Relaxed structures: I4/mmm Ba2ZrO4(001) on P42/nmc Zn3P2(001)

4 cells of Ba2ZrO4(001) on 1 of Zn3P2(001), with [100] along [100]; the film is strained by −4.4% and −4.4% in the plane and +3.4% along its normal. The learned potential PET-MAD placed the film on the substrate, for up to three pairs of terminations. DFT then relaxed up to 6 Å on each side of the interface, with the rest of the substrate held and the rest of the film rigid, and the same atoms of each slab alone.

The interface (24 Ba, 48 O, 32 P, 48 Zn and 12 Zr atoms), relaxed in r2SCAN+rVV10:
164
Lattice="7.9961 0 0 0 7.9961 0 0 0 57.6" pbc="T T F"
Zn 3.955 2.055 6.609
Zn 3.955 5.951 6.615
P 4.019 0.007 7.253
P 3.979 4.002 7.524
Zn 2.386 0.01 8.948
Zn 5.632 7.995 8.958
Zn 5.621 3.991 9.24
Zn 2.355 3.998 9.254
P 1.954 1.931 10.134
P 6.042 1.932 10.133
P 1.967 6.073 10.125
P 6.049 6.056 10.123
Zn 3.997 2.2 11.369
Zn -0.001 2.267 11.402
Zn 0.009 5.717 11.387
Zn 4.007 5.79 11.363
Zn 1.973 7.982 11.839
Zn 6.023 7.983 11.838
P 3.998 0 12.906
P 3.998 3.998 12.921
P 0 0 12.998
P 0 3.998 13.012
Zn 2.025 3.998 14.13
Zn 5.971 3.998 14.13
Zn 3.998 1.739 14.479
Zn 3.998 6.257 14.479
Zn 0 1.738 14.579
Zn 0 6.259 14.579
P 2.03 2.03 15.786
P 5.967 2.03 15.786
P 2.03 5.967 15.786
P 5.967 5.967 15.786
Zn 1.738 0 16.992
Zn 6.259 0 16.992
Zn 1.739 3.998 17.093
Zn 6.257 3.998 17.093
Zn 3.998 2.025 17.442
Zn 3.998 5.971 17.442
P 0 0 18.574
P 3.998 0 18.56
P 0 3.998 18.665
P 3.998 3.998 18.651
Zn 0 1.973 19.783
Zn 0 6.023 19.783
Zn 2.259 0 20.132
Zn 5.737 0 20.132
Zn 2.261 3.998 20.232
Zn 5.736 3.998 20.232
P 1.969 1.969 21.439
P 6.028 1.969 21.439
P 1.969 6.028 21.439
P 6.028 6.028 21.439
Zn 3.998 2.261 22.645
Zn 3.998 5.736 22.645
Zn 0 2.259 22.746
Zn 0 5.737 22.746
Zn 1.973 0 23.095
Zn 6.023 0 23.095
P 3.998 0 24.213
P 3.998 3.997 24.218
P 0 3.997 24.297
P 0 7.995 24.316
Zn 2.023 3.994 25.38
Zn 5.973 3.994 25.381
Zn 4 1.714 25.83
Zn 4 6.277 25.826
Zn 0.001 1.791 25.885
Zn 0.001 6.201 25.883
P 2.059 2.035 27.105
P 5.939 2.034 27.107
P 2.059 5.956 27.104
P 5.939 5.957 27.105
Zn 1.542 7.993 28.028
Zn 6.46 7.993 28.031
Zn 1.607 3.996 28.212
Zn 6.391 3.996 28.212
P 0.004 7.99 29.83
P 0.002 3.992 29.91
Zn 0.008 1.972 30.867
Zn 0.009 6.01 30.867
O 0.014 1.965 32.808
Ba 2.098 3.989 32.752
Ba 5.943 3.989 32.766
O 0.014 6.015 32.809
Ba 2.074 7.987 32.77
Ba 5.91 7.987 32.75
O 4.011 1.997 32.876
O 4.01 5.981 32.876
O 6.015 1.539 34.93
O 2.006 2.44 34.929
O 7.551 3.989 34.898
O 2.006 5.537 34.93
O 6.015 6.438 34.929
O 0.479 7.987 34.929
Zr 0.013 1.988 34.966
Zr 4.011 1.99 34.957
O 4.451 3.989 34.991
Zr 0.013 5.99 34.966
Zr 4.011 5.987 34.957
O 3.574 7.987 34.98
O 0.012 1.996 37.106
Ba 2.036 3.988 37.086
Ba 6.014 3.988 37.092
O 0.012 5.982 37.106
Ba 2.015 7.986 37.095
Ba 5.99 7.986 37.086
O 4.011 1.987 37.155
O 4.011 5.99 37.154
O 2.013 3.988 39.788
O 6.011 3.988 39.788
O 2.013 7.986 39.788
O 6.011 7.986 39.788
Ba 0.015 1.988 39.875
Ba 4.013 1.988 39.875
Ba 0.015 5.986 39.875
Ba 4.013 5.986 39.875
O 2.012 1.988 41.956
O 6.01 1.988 41.956
O 0.014 3.981 41.96
Zr 2.013 3.987 41.957
O 4.012 3.981 41.96
Zr 6.011 3.987 41.957
O 2.012 5.987 41.956
O 6.01 5.987 41.956
O 0.014 7.979 41.96
Zr 2.013 7.985 41.957
O 4.012 7.979 41.96
Zr 6.011 7.985 41.957
Ba 0.014 1.988 44.04
Ba 4.012 1.988 44.04
Ba 0.014 5.986 44.04
Ba 4.012 5.986 44.04
O 2.013 3.988 44.129
O 6.011 3.988 44.129
O 2.013 7.986 44.129
O 6.011 7.986 44.129
O 0.013 1.995 46.711
O 4.011 1.995 46.711
O 0.013 5.993 46.711
O 4.011 5.993 46.711
Ba 2.01 3.988 46.804
Ba 6.008 3.988 46.804
Ba 2.01 7.986 46.804
Ba 6.008 7.986 46.804
Zr 0.011 1.99 48.9
O 2.008 1.976 48.906
Zr 4.008 1.99 48.9
O 6.006 1.976 48.906
O 3.993 3.988 48.896
O 7.99 3.988 48.896
Zr 0.011 5.988 48.9
O 2.008 5.974 48.906
Zr 4.008 5.988 48.9
O 6.006 5.974 48.906
O 3.993 7.986 48.896
O 7.99 7.986 48.896
O 0.011 1.992 51.02
O 4.009 1.992 51.02
Ba 2.015 3.99 50.964
Ba 6.013 3.99 50.964
O 0.011 5.99 51.02
O 4.009 5.99 51.02
Ba 2.015 7.989 50.964
Ba 6.013 7.989 50.964

The strained slab of I4/mmm Ba2ZrO4(001) alone (24 Ba, 48 O and 12 Zr atoms), relaxed in r2SCAN+rVV10:
84
Lattice="7.9961 0 0 0 7.9961 0 0 0 32" pbc="T T F"
O 0.022 1.984 6.923
O 4.01 1.982 6.924
Ba 2.015 3.988 6.903
Ba 6.014 3.987 6.902
O 0.01 5.981 6.923
O 4.02 5.984 6.923
Ba 2.014 7.988 6.902
Ba 6.013 7.982 6.903
O 2.016 1.518 9.027
Zr 0.017 1.985 9.03
Zr 4.015 1.985 9.029
O 6.014 2.449 9.02
O 0.481 3.984 9.023
O 3.55 3.984 9.021
O 6.014 5.517 9.026
Zr 0.016 5.983 9.03
Zr 4.015 5.984 9.029
O 2.015 6.447 9.018
O 4.479 7.982 9.026
O 7.548 7.982 9.022
O 0.015 1.984 11.213
O 4.016 1.987 11.214
Ba 2.017 3.982 11.188
Ba 6.014 3.983 11.188
O 0.018 5.984 11.213
O 4.012 5.982 11.213
Ba 2.019 7.979 11.187
Ba 6.016 7.982 11.188
O 2.018 3.982 13.877
O 6.016 3.982 13.877
O 2.018 7.98 13.877
O 6.016 7.98 13.877
Ba 0.019 1.982 13.964
Ba 4.017 1.982 13.964
Ba 0.019 5.98 13.964
Ba 4.017 5.98 13.964
O 2.016 1.983 16.045
O 6.014 1.983 16.045
O 0.019 3.975 16.049
Zr 2.018 3.981 16.046
O 4.017 3.975 16.049
Zr 6.016 3.981 16.046
O 2.016 5.981 16.045
O 6.014 5.981 16.045
O 0.019 7.973 16.049
Zr 2.018 7.979 16.046
O 4.017 7.973 16.049
Zr 6.016 7.979 16.046
Ba 0.019 1.982 18.129
Ba 4.017 1.982 18.129
Ba 0.019 5.98 18.129
Ba 4.017 5.98 18.129
O 2.018 3.982 18.217
O 6.016 3.982 18.217
O 2.018 7.98 18.217
O 6.016 7.98 18.217
O 0.018 1.989 20.799
O 4.016 1.989 20.799
O 0.018 5.987 20.799
O 4.016 5.987 20.799
Ba 2.015 3.982 20.893
Ba 6.013 3.982 20.893
Ba 2.015 7.98 20.893
Ba 6.013 7.98 20.893
Zr 0.015 1.984 22.988
O 2.012 1.971 22.995
Zr 4.013 1.984 22.988
O 6.01 1.971 22.995
O 3.997 3.982 22.985
O 7.995 3.982 22.985
Zr 0.015 5.982 22.988
O 2.012 5.969 22.995
Zr 4.013 5.982 22.988
O 6.01 5.969 22.995
O 3.997 7.98 22.985
O 7.995 7.98 22.985
O 0.016 1.987 25.108
O 4.014 1.987 25.108
Ba 2.02 3.985 25.052
Ba 6.018 3.985 25.052
O 0.016 5.985 25.108
O 4.014 5.985 25.108
Ba 2.02 7.983 25.052
Ba 6.018 7.983 25.052

The interface (24 Ba, 48 O, 32 P, 48 Zn and 12 Zr atoms), relaxed in r2SCAN+rVV10:
164
Lattice="7.9961 0 0 0 7.9961 0 0 0 56" pbc="T T F"
P 7.993 0.004 6.744
P 7.992 4 6.879
Zn 7.965 1.978 7.874
Zn 7.981 6.024 7.875
Zn 1.621 0.005 8.518
Zn 6.363 0.002 8.525
Zn 1.565 3.997 8.722
Zn 6.416 4 8.727
P 2.014 1.952 9.773
P 5.978 1.953 9.778
P 2.012 6.046 9.767
P 5.979 6.045 9.777
Zn 3.992 2.251 11.003
Zn 3.991 5.737 10.994
Zn 0.001 2.228 11.073
Zn 0.004 5.765 11.072
Zn 1.975 7.991 11.44
Zn 6.022 7.989 11.441
P 3.998 0 12.541
P 0 0 12.632
P 0 3.998 12.647
P 3.998 3.998 12.556
Zn 2.025 3.998 13.765
Zn 5.971 3.998 13.765
Zn 3.998 1.739 14.114
Zn 3.998 6.257 14.114
Zn 0 1.738 14.214
Zn 0 6.259 14.214
P 2.03 2.03 15.421
P 5.967 2.03 15.421
P 2.03 5.967 15.421
P 5.967 5.967 15.421
Zn 1.738 0 16.627
Zn 6.259 0 16.627
Zn 1.739 3.998 16.728
Zn 6.257 3.998 16.728
Zn 3.998 2.025 17.077
Zn 3.998 5.971 17.077
P 0 0 18.209
P 3.998 0 18.195
P 0 3.998 18.3
P 3.998 3.998 18.286
Zn 0 1.973 19.418
Zn 0 6.023 19.418
Zn 2.259 0 19.767
Zn 5.737 0 19.767
Zn 2.261 3.998 19.867
Zn 5.736 3.998 19.867
P 1.969 1.969 21.074
P 6.028 1.969 21.074
P 1.969 6.028 21.074
P 6.028 6.028 21.074
Zn 3.998 2.261 22.28
Zn 3.998 5.736 22.28
Zn 0 2.259 22.381
Zn 0 5.737 22.381
Zn 1.973 0 22.73
Zn 6.023 0 22.73
P 3.998 0 23.848
P 3.994 3.999 23.872
P 7.984 7.995 23.932
P 7.954 4 23.993
Zn 2.024 4.001 25.114
Zn 5.92 4.001 25.187
Zn 4.031 1.746 25.404
Zn 4.032 6.254 25.409
Zn 7.986 1.782 25.458
Zn 7.988 6.217 25.466
P 2.029 2.022 26.675
P 2.033 5.979 26.68
P 5.975 2.049 26.852
P 5.973 5.95 26.859
Zn 7.006 0.003 27.72
Zn 7.064 3.998 27.884
Zn 1.416 0.004 27.974
Zn 1.483 3.999 28.027
Zn 3.954 2.011 28.214
Zn 3.955 5.991 28.227
P 3.477 0.006 29.393
P 3.509 3.997 29.431
Ba 1.267 2.007 30.965
Ba 1.264 5.998 30.964
O 3.423 0.02 31.079
Ba 5.555 1.995 31.103
O 3.43 3.983 31.117
Ba 5.551 6.001 31.123
O 7.388 0.01 31.297
O 7.371 3.995 31.302
O 3.873 2.002 33.215
O 2.975 6.003 33.159
Zr 7.431 0.006 33.332
O 1.433 0.466 33.286
O 1.43 3.545 33.291
Zr 7.427 4.001 33.335
O 5.405 4.435 33.344
O 5.405 7.573 33.325
Zr 3.408 0.005 33.363
O 6.995 2.003 33.418
Zr 3.409 4.002 33.365
O 7.854 6.002 33.365
Ba 5.415 2.006 35.449
O 3.397 4.01 35.447
O 3.401 7.992 35.44
Ba 1.356 2.004 35.451
Ba 1.415 6 35.452
Ba 5.476 6.005 35.457
O 7.427 4.015 35.56
O 7.427 7.987 35.556
Ba 3.414 0.004 38.245
Ba 7.412 0.004 38.245
O 1.414 2.004 38.158
O 5.412 2.004 38.158
Ba 3.414 4.002 38.245
Ba 7.412 4.002 38.245
O 1.414 6.002 38.158
O 5.412 6.002 38.158
O 1.413 0.005 40.326
O 5.411 0.005 40.326
Zr 1.414 2.004 40.327
O 3.413 1.998 40.33
Zr 5.412 2.004 40.327
O 7.411 1.998 40.33
O 1.413 4.003 40.326
O 5.411 4.003 40.326
Zr 1.414 6.002 40.327
O 3.413 5.996 40.33
Zr 5.412 6.002 40.327
O 7.411 5.996 40.33
Ba 3.413 0.005 42.41
Ba 7.411 0.005 42.41
Ba 3.413 4.003 42.41
Ba 7.411 4.003 42.41
O 1.414 2.004 42.498
O 5.412 2.004 42.498
O 1.414 6.002 42.498
O 5.412 6.002 42.498
O 3.412 0.012 45.08
O 7.41 0.012 45.08
O 3.412 4.01 45.08
O 7.41 4.01 45.08
Ba 1.411 2.005 45.174
Ba 5.409 2.005 45.174
Ba 1.411 6.003 45.174
Ba 5.409 6.003 45.174
Zr 3.41 0.007 47.269
Zr 7.407 0.007 47.269
O 3.393 2.005 47.266
O 7.391 2.005 47.266
O 1.408 3.991 47.276
Zr 3.41 4.005 47.269
O 5.407 3.991 47.276
Zr 7.407 4.005 47.269
O 3.393 6.003 47.266
O 7.391 6.003 47.266
O 1.408 7.989 47.276
O 5.407 7.989 47.276
Ba 1.416 2.007 49.333
Ba 5.414 2.007 49.333
Ba 1.416 6.005 49.333
Ba 5.414 6.005 49.333
O 3.41 0.009 49.389
O 7.408 0.009 49.389
O 3.41 4.007 49.389
O 7.408 4.007 49.389
